Relaxed structures: P63/mmc Ti3Al(10-10) on F-43m GaSb(110)

4 cells of Ti3Al(10-10) on 4 of GaSb(110), with [1-213] along [1-1-2]; the film is strained by +2.8% and −3.2% in the plane and +0.8% along its normal. The learned potential PET-MAD placed the film on the substrate, for up to three pairs of terminations. DFT then relaxed up to 6 Å on each side of the interface, with the rest of the substrate held and the rest of the film rigid, and the same atoms of each slab alone.

The interface (24 Al, 44 Ga, 44 Sb and 72 Ti atoms), relaxed in r2SCAN+rVV10:
184
Lattice="4.3202 6.1097 0 -12.9606 6.1097 0 0 0 50.4" pbc="T T F"
Sb -2.166 1.736 6.675
Sb -10.806 7.846 6.675
Sb -6.486 7.846 6.675
Sb -2.165 7.846 6.675
Ga -0.007 0.458 7.455
Ga -8.648 6.568 7.455
Ga -4.328 6.568 7.455
Ga -0.007 6.568 7.455
Ga -2.155 3.026 9.013
Ga -10.796 9.136 9.013
Ga -6.476 9.136 9.013
Ga -2.155 9.136 9.013
Sb -8.637 4.568 9.141
Sb -4.317 4.568 9.141
Sb 0.003 4.568 9.141
Sb -8.637 10.677 9.141
Sb -2.157 1.552 11.248
Sb -10.797 7.662 11.248
Sb -6.477 7.662 11.248
Sb -2.157 7.662 11.248
Ga 0.003 0.015 11.284
Ga -8.637 6.124 11.284
Ga -4.317 6.124 11.284
Ga 0.003 6.124 11.284
Ga -6.48 3.055 13.429
Ga -2.16 3.055 13.429
Ga 2.16 3.055 13.429
Sb -8.64 4.582 13.429
Sb -4.32 4.582 13.429
Sb 0 4.582 13.429
Ga -6.48 9.165 13.429
Sb -8.64 10.692 13.429
Ga 0 0 15.589
Sb -2.16 1.527 15.589
Ga -8.64 6.11 15.589
Ga -4.32 6.11 15.589
Ga 0 6.11 15.589
Sb -10.8 7.637 15.589
Sb -6.48 7.637 15.589
Sb -2.16 7.637 15.589
Ga -6.48 3.055 17.75
Ga -2.16 3.055 17.75
Ga 2.16 3.055 17.75
Sb -8.64 4.582 17.75
Sb -4.32 4.582 17.75
Sb 0 4.582 17.75
Ga -6.48 9.165 17.75
Sb -8.64 10.692 17.75
Ga 0 0 19.91
Sb -2.16 1.527 19.91
Ga -8.64 6.11 19.91
Ga -4.32 6.11 19.91
Ga 0 6.11 19.91
Sb -10.8 7.637 19.91
Sb -6.48 7.637 19.91
Sb -2.16 7.637 19.91
Ga -6.48 3.055 22.07
Ga -2.16 3.055 22.07
Ga 2.16 3.055 22.07
Sb -8.64 4.582 22.07
Sb -4.32 4.582 22.07
Sb 0 4.582 22.07
Ga -6.48 9.165 22.07
Sb -8.64 10.692 22.07
Sb -2.151 1.421 24.109
Ga -8.678 6.182 24.113
Ga -4.277 6.192 24.179
Sb -10.853 7.635 24.234
Sb -6.492 7.641 24.231
Ga -0.019 6.069 24.274
Sb -2.11 7.71 24.319
Ga -8.644 12.124 24.308
Ga -2.142 2.996 26.148
Sb -8.749 4.636 26.188
Sb -4.168 4.675 26.322
Ga 2.118 3.026 26.413
Ga -6.482 3.336 26.393
Ga -6.508 9.094 26.439
Sb -0.039 4.541 26.46
Sb -8.669 10.661 26.582
Sb -2.44 1.404 28.198
Ga -3.044 5.873 28.423
Ga -8.782 5.985 28.398
Sb -10.999 7.533 28.704
Sb -6.788 7.877 28.818
Ga 3.945 5.97 28.942
Ga -0.264 5.368 29.008
Sb -6.389 3.164 29.091
Ti -0.969 2.499 30.44
Ti -8.534 9.845 30.439
Ti 1.63 3.421 30.546
Ti -4.852 6.294 30.527
Ti -2.092 6.871 30.54
Ti 0.496 7.798 30.52
Ti -5.893 10.875 30.453
Ti -7.469 5.53 30.598
Al -2.93 4.341 31.316
Al 2.512 5.917 31.336
Al -3.985 8.932 31.343
Ti -12.111 6.652 31.374
Al -9.415 7.393 31.401
Ti -6.66 8.209 31.543
Ti -5.568 3.65 31.58
Ti -0.221 5.14 31.555
Ti -2.374 2.07 32.82
Ti -8.884 5.085 32.88
Ti -3.483 6.621 32.878
Ti -9.92 9.716 32.866
Al 0.324 2.824 32.975
Al -6.163 5.91 33.038
Al -0.771 7.432 33.021
Al -7.258 10.494 32.969
Ti -10.774 7.005 33.84
Ti -4.271 3.944 33.912
Ti -1.56 4.784 33.871
Ti 1.141 5.478 33.87
Ti 3.85 6.325 33.856
Ti -8.056 7.833 33.872
Ti -5.358 8.535 33.899
Ti -2.645 9.372 33.875
Ti -1.023 2.485 35.509
Ti 1.649 3.204 35.509
Ti -7.503 5.54 35.509
Ti -4.831 6.259 35.509
Ti -2.103 7.067 35.509
Ti 0.569 7.786 35.509
Ti -8.583 10.122 35.509
Ti -5.911 10.841 35.509
Al -5.628 3.606 36.353
Ti -2.928 4.372 36.421
Al -0.228 5.133 36.353
Ti 2.472 5.899 36.421
Al -12.108 6.661 36.353
Ti -9.409 7.427 36.421
Al -6.708 8.188 36.353
Ti -4.008 8.954 36.421
Ti 0.314 2.845 37.948
Ti -6.166 5.9 37.948
Ti -0.766 7.427 37.948
Ti -7.246 10.482 37.948
Al -2.386 2.081 38.015
Al -8.866 5.136 38.015
Al -3.466 6.663 38.015
Al -9.946 9.718 38.015
Ti -4.268 4.013 38.862
Ti -1.592 4.728 38.858
Ti 1.133 5.54 38.862
Ti 3.808 6.256 38.858
Ti -10.748 7.068 38.862
Ti -8.073 7.783 38.858
Ti -5.348 8.595 38.862
Ti -2.673 9.311 38.858
Ti -1.043 2.445 40.514
Ti 1.674 3.247 40.512
Ti -7.523 5.5 40.514
Ti -4.806 6.302 40.512
Ti -2.123 7.027 40.514
Ti 0.594 7.829 40.512
Ti -8.603 10.082 40.514
Ti -5.886 10.884 40.512
Al -2.926 4.372 41.324
Al 2.474 5.9 41.324
Al -9.406 7.427 41.324
Al -4.006 8.955 41.324
Ti -5.626 3.61 41.462
Ti -0.225 5.137 41.462
Ti -12.106 6.665 41.462
Ti -6.706 8.192 41.462
Ti -2.382 2.077 42.887
Ti -8.863 5.131 42.887
Ti -3.462 6.659 42.887
Ti -9.943 9.714 42.887
Al 0.317 2.843 43.059
Al -6.163 5.898 43.059
Al -0.763 7.425 43.059
Al -7.243 10.48 43.059
Ti -4.181 4.012 43.752
Ti -1.666 4.728 43.75
Ti 1.219 5.539 43.752
Ti 3.734 6.255 43.75
Ti -10.662 7.067 43.752
Ti -8.146 7.783 43.75
Ti -5.261 8.594 43.752
Ti -2.746 9.31 43.75

The strained slab of P63/mmc Ti3Al(10-10) alone (24 Al and 72 Ti atoms), relaxed in r2SCAN+rVV10:
96
Lattice="4.3202 6.1097 0 -12.9606 6.1097 0 0 0 26.88" pbc="T T F"
Ti -0.953 2.495 6.88
Ti 1.573 3.191 6.88
Ti -7.434 5.549 6.88
Ti -4.908 6.246 6.88
Ti -2.033 7.077 6.88
Ti 0.493 7.773 6.88
Ti -8.514 10.132 6.88
Ti -5.988 10.828 6.88
Al -2.93 4.37 7.532
Al 2.47 5.897 7.532
Al -9.411 7.425 7.532
Al -4.01 8.952 7.532
Ti -5.631 3.606 7.745
Ti -0.23 5.134 7.745
Ti -12.111 6.661 7.745
Ti -6.711 8.189 7.745
Ti -2.391 2.079 9.146
Ti -8.871 5.134 9.146
Ti -3.471 6.661 9.146
Ti -9.951 9.716 9.146
Al 0.31 2.842 9.292
Al -6.171 5.897 9.292
Al -0.77 7.424 9.292
Al -7.251 10.479 9.292
Ti -4.298 3.969 10.103
Ti -1.564 4.769 10.102
Ti 1.102 5.496 10.103
Ti 3.836 6.297 10.102
Ti -10.779 7.024 10.103
Ti -8.044 7.824 10.102
Ti -5.378 8.551 10.103
Ti -2.644 9.352 10.102
Ti -1.026 2.483 11.764
Ti 1.646 3.202 11.764
Ti -7.506 5.537 11.764
Ti -4.835 6.256 11.764
Ti -2.106 7.065 11.764
Ti 0.566 7.784 11.764
Ti -8.586 10.12 11.764
Ti -5.915 10.839 11.764
Al -5.631 3.604 12.608
Al -0.231 5.131 12.608
Al -12.112 6.658 12.608
Al -6.712 8.186 12.608
Ti -2.931 4.369 12.676
Ti 2.469 5.897 12.676
Ti -9.412 7.424 12.676
Ti -4.012 8.952 12.676
Ti 0.311 2.842 14.203
Ti -6.17 5.897 14.203
Ti -0.769 7.425 14.203
Ti -7.25 10.479 14.203
Al -2.389 2.078 14.27
Al -8.87 5.133 14.27
Al -3.469 6.661 14.27
Al -9.95 9.716 14.27
Ti -4.271 4.01 15.117
Ti -1.596 4.726 15.114
Ti 1.129 5.538 15.117
Ti 3.804 6.253 15.114
Ti -10.751 7.065 15.117
Ti -8.076 7.781 15.114
Ti -5.351 8.593 15.117
Ti -2.676 9.308 15.114
Ti -1.046 2.443 16.769
Ti 1.671 3.245 16.768
Ti -7.527 5.497 16.769
Ti -4.81 6.299 16.768
Ti -2.126 7.025 16.769
Ti 0.591 7.827 16.768
Ti -8.607 10.08 16.769
Ti -5.89 10.882 16.768
Al -2.93 4.37 17.58
Al 2.471 5.897 17.58
Al -9.41 7.425 17.58
Al -4.01 8.952 17.58
Ti -5.629 3.607 17.718
Ti -0.229 5.135 17.718
Ti -12.109 6.662 17.718
Ti -6.709 8.19 17.718
Ti -2.386 2.074 19.143
Ti -8.866 5.129 19.143
Ti -3.466 6.656 19.143
Ti -9.946 9.711 19.143
Al 0.314 2.84 19.315
Al -6.166 5.895 19.315
Al -0.766 7.422 19.315
Al -7.246 10.477 19.315
Ti -4.185 4.01 20.008
Ti -1.669 4.725 20.006
Ti 1.215 5.537 20.008
Ti 3.731 6.253 20.006
Ti -10.665 7.064 20.008
Ti -8.15 7.78 20.006
Ti -5.265 8.592 20.008
Ti -2.749 9.308 20.006

The interface (24 Al, 44 Ga, 44 Sb and 72 Ti atoms), relaxed in r2SCAN+rVV10:
184
Lattice="4.3202 6.1097 0 -12.9606 6.1097 0 0 0 50.4" pbc="T T F"
Sb -2.166 1.736 6.657
Sb -10.806 7.846 6.657
Sb -6.486 7.846 6.657
Sb -2.165 7.846 6.657
Ga -0.007 0.458 7.436
Ga -8.648 6.568 7.436
Ga -4.328 6.568 7.436
Ga -0.007 6.568 7.436
Ga -2.155 3.026 8.994
Ga -10.796 9.136 8.994
Ga -6.476 9.136 8.994
Ga -2.155 9.136 8.994
Sb -8.637 4.568 9.122
Sb -4.317 4.568 9.122
Sb 0.003 4.568 9.122
Sb -8.637 10.677 9.122
Sb -2.157 1.552 11.229
Sb -10.797 7.662 11.229
Sb -6.477 7.662 11.229
Sb -2.157 7.662 11.229
Ga 0.003 0.015 11.265
Ga -8.637 6.124 11.265
Ga -4.317 6.124 11.265
Ga 0.003 6.124 11.265
Ga -6.48 3.055 13.411
Ga -2.16 3.055 13.411
Ga 2.16 3.055 13.411
Sb -8.64 4.582 13.411
Sb -4.32 4.582 13.411
Sb 0 4.582 13.411
Ga -6.48 9.165 13.411
Sb -8.64 10.692 13.411
Ga 0 0 15.571
Sb -2.16 1.527 15.571
Ga -8.64 6.11 15.571
Ga -4.32 6.11 15.571
Ga 0 6.11 15.571
Sb -10.8 7.637 15.571
Sb -6.48 7.637 15.571
Sb -2.16 7.637 15.571
Ga -6.48 3.055 17.731
Ga -2.16 3.055 17.731
Ga 2.16 3.055 17.731
Sb -8.64 4.582 17.731
Sb -4.32 4.582 17.731
Sb 0 4.582 17.731
Ga -6.48 9.165 17.731
Sb -8.64 10.692 17.731
Ga 0 0 19.891
Sb -2.16 1.527 19.891
Ga -8.64 6.11 19.891
Ga -4.32 6.11 19.891
Ga 0 6.11 19.891
Sb -10.8 7.637 19.891
Sb -6.48 7.637 19.891
Sb -2.16 7.637 19.891
Ga -6.48 3.055 22.051
Ga -2.16 3.055 22.051
Ga 2.16 3.055 22.051
Sb -8.64 4.582 22.051
Sb -4.32 4.582 22.051
Sb 0 4.582 22.051
Ga -6.48 9.165 22.051
Sb -8.64 10.692 22.051
Ga -0.003 6.204 24.118
Sb -6.467 7.609 24.14
Sb -2.116 1.536 24.208
Ga -12.919 6.121 24.229
Ga -4.34 6.074 24.208
Sb -10.767 7.636 24.243
Sb -2.204 7.624 24.195
Ga -8.618 6.082 24.254
Sb 0.079 4.692 26.233
Ga -6.394 9.195 26.208
Ga -2.088 3.187 26.26
Ga 2.229 3.164 26.319
Sb -4.351 4.492 26.316
Ga -2.196 9.077 26.392
Sb -8.59 4.607 26.472
Sb -8.546 10.726 26.468
Sb -6.443 7.461 28.239
Ga 0.131 6.295 28.312
Sb -2.277 7.355 28.538
Sb -2.26 1.951 28.586
Ga -4.479 5.652 28.661
Sb 1.77 2.506 28.878
Ga -8.327 5.398 29.009
Ga -8.331 10.314 29.1
Ti -1.376 4.631 29.914
Ti -0.368 0.478 30.043
Ti -6.874 3.29 30.432
Al 1.298 5.415 30.426
Al -10.567 6.632 30.436
Ti -8.083 7.863 30.364
Al -5.308 8.709 30.441
Al -4.139 3.875 30.463
Ti -6.05 5.946 30.953
Ti -3.303 6.545 31.107
Ti -0.724 7.347 31.092
Ti -9.855 9.635 31.227
Ti 0.403 2.803 31.344
Ti -2.202 2.078 31.39
Ti -7.253 10.463 31.419
Ti -8.668 5.042 31.461
Ti -5.486 3.596 32.81
Ti -2.762 4.323 32.839
Ti -0.161 5.098 32.752
Ti 2.613 5.836 32.793
Ti -12.053 6.622 32.88
Ti -9.361 7.351 32.919
Ti -6.638 8.12 32.86
Ti -3.937 8.816 32.852
Al -4.713 6.208 33.649
Al 1.74 3.196 33.73
Al 0.675 7.732 33.688
Ti -7.424 5.435 33.818
Ti -2.016 6.994 33.757
Ti -8.504 10.028 33.84
Al -5.811 10.787 33.768
Ti -0.955 2.394 33.864
Ti -4.184 3.923 35.307
Ti 1.216 5.451 35.307
Ti -10.665 6.978 35.307
Ti -5.264 8.506 35.307
Al -1.484 4.687 35.374
Al 3.916 6.214 35.374
Al -7.964 7.742 35.374
Al -2.564 9.269 35.374
Ti -2.286 2.036 36.221
Ti 0.39 2.752 36.217
Ti -8.766 5.091 36.221
Ti -6.091 5.807 36.217
Ti -3.366 6.619 36.221
Ti -0.69 7.334 36.217
Ti -9.846 9.674 36.221
Ti -7.171 10.389 36.217
Ti -5.549 3.519 37.877
Ti -2.821 4.327 37.877
Ti -0.149 5.046 37.877
Ti 2.579 5.855 37.877
Ti -12.03 6.574 37.877
Ti -9.301 7.382 37.877
Ti -6.629 8.101 37.877
Ti -3.901 8.909 37.877
Al -0.946 2.393 38.721
Al -7.426 5.448 38.721
Al -2.026 6.976 38.721
Al -8.506 10.03 38.721
Ti 1.754 3.159 38.789
Ti -4.726 6.214 38.789
Ti 0.674 7.742 38.789
Ti -5.806 10.796 38.789
Ti -1.484 4.687 40.308
Ti 3.916 6.214 40.308
Ti -7.964 7.742 40.308
Ti -2.564 9.269 40.308
Al -4.186 3.924 40.368
Al 1.214 5.451 40.368
Al -10.666 6.979 40.368
Al -5.266 8.506 40.368
Ti -2.281 1.99 41.229
Ti 0.386 2.799 41.237
Ti -8.762 5.045 41.229
Ti -6.094 5.854 41.237
Ti -3.361 6.572 41.229
Ti -0.694 7.381 41.237
Ti -9.842 9.627 41.229
Ti -7.174 10.436 41.237
Ti -5.519 3.582 42.839
Ti -2.833 4.272 42.832
Ti -0.118 5.109 42.839
Ti 2.568 5.799 42.832
Ti -11.999 6.636 42.839
Ti -9.313 7.327 42.832
Ti -6.599 8.164 42.839
Ti -3.913 8.854 42.832
Ti -0.942 2.394 43.749
Al 1.758 3.161 43.662
Ti -7.423 5.449 43.749
Al -4.723 6.216 43.662
Ti -2.023 6.976 43.749
Al 0.678 7.743 43.662
Ti -8.503 10.031 43.749
Al -5.803 10.798 43.662

The strained slab of P63/mmc Ti3Al(10-10) alone (24 Al and 72 Ti atoms), relaxed in r2SCAN+rVV10:
96
Lattice="4.3202 6.1097 0 -12.9606 6.1097 0 0 0 26.88" pbc="T T F"
Ti -1.457 4.68 6.732
Ti 3.944 6.208 6.732
Ti -7.937 7.736 6.732
Ti -2.537 9.262 6.732
Al -4.157 3.918 6.828
Al 1.243 5.446 6.828
Al -10.637 6.974 6.828
Al -5.237 8.501 6.828
Ti -2.247 1.964 7.646
Ti 0.413 2.82 7.646
Ti -8.727 5.019 7.646
Ti -6.067 5.875 7.646
Ti -3.327 6.546 7.646
Ti -0.667 7.402 7.646
Ti -9.807 9.601 7.646
Ti -7.147 10.458 7.645
Ti -5.526 3.576 9.282
Ti -2.789 4.266 9.282
Ti -0.125 5.104 9.282
Ti 2.611 5.793 9.282
Ti -12.006 6.631 9.282
Ti -9.269 7.321 9.282
Ti -6.606 8.159 9.282
Ti -3.869 8.848 9.281
Al 1.782 3.157 10.09
Al -4.698 6.212 10.09
Al 0.702 7.739 10.09
Al -5.778 10.794 10.09
Ti -0.918 2.393 10.198
Ti -7.399 5.448 10.198
Ti -1.998 6.976 10.198
Ti -8.479 10.03 10.198
Ti -4.155 3.922 11.7
Ti 1.245 5.449 11.7
Ti -10.636 6.977 11.7
Ti -5.235 8.504 11.7
Al -1.455 4.685 11.767
Al 3.945 6.213 11.767
Al -7.935 7.74 11.767
Al -2.535 9.268 11.767
Ti -2.257 2.035 12.614
Ti 0.418 2.751 12.61
Ti -8.737 5.09 12.614
Ti -6.062 5.805 12.61
Ti -3.337 6.617 12.614
Ti -0.662 7.333 12.61
Ti -9.817 9.672 12.614
Ti -7.142 10.388 12.61
Ti -5.52 3.517 14.27
Ti -2.792 4.326 14.27
Ti -0.12 5.045 14.27
Ti 2.608 5.853 14.27
Ti -12.001 6.572 14.27
Ti -9.272 7.381 14.27
Ti -6.6 8.1 14.27
Ti -3.872 8.908 14.27
Al -0.917 2.392 15.114
Al -7.397 5.447 15.114
Al -1.997 6.974 15.114
Al -8.477 10.029 15.114
Ti 1.783 3.158 15.183
Ti -4.697 6.213 15.183
Ti 0.703 7.74 15.183
Ti -5.777 10.795 15.183
Ti -1.455 4.685 16.701
Ti 3.945 6.213 16.701
Ti -7.936 7.74 16.701
Ti -2.535 9.268 16.701
Al -4.157 3.922 16.762
Al 1.243 5.45 16.762
Al -10.637 6.977 16.762
Al -5.237 8.505 16.762
Ti -2.253 1.989 17.623
Ti 0.415 2.798 17.631
Ti -8.733 5.043 17.623
Ti -6.065 5.853 17.631
Ti -3.333 6.571 17.623
Ti -0.665 7.38 17.631
Ti -9.813 9.626 17.623
Ti -7.145 10.435 17.631
Ti -5.49 3.58 19.232
Ti -2.804 4.271 19.226
Ti -0.089 5.108 19.232
Ti 2.596 5.798 19.226
Ti -11.97 6.635 19.232
Ti -9.284 7.325 19.226
Ti -6.57 8.162 19.232
Ti -3.884 8.853 19.226
Ti -0.914 2.393 20.142
Al 1.786 3.16 20.056
Ti -7.394 5.447 20.142
Al -4.694 6.215 20.056
Ti -1.994 6.975 20.142
Al 0.706 7.742 20.056
Ti -8.474 10.03 20.142
Al -5.774 10.797 20.056
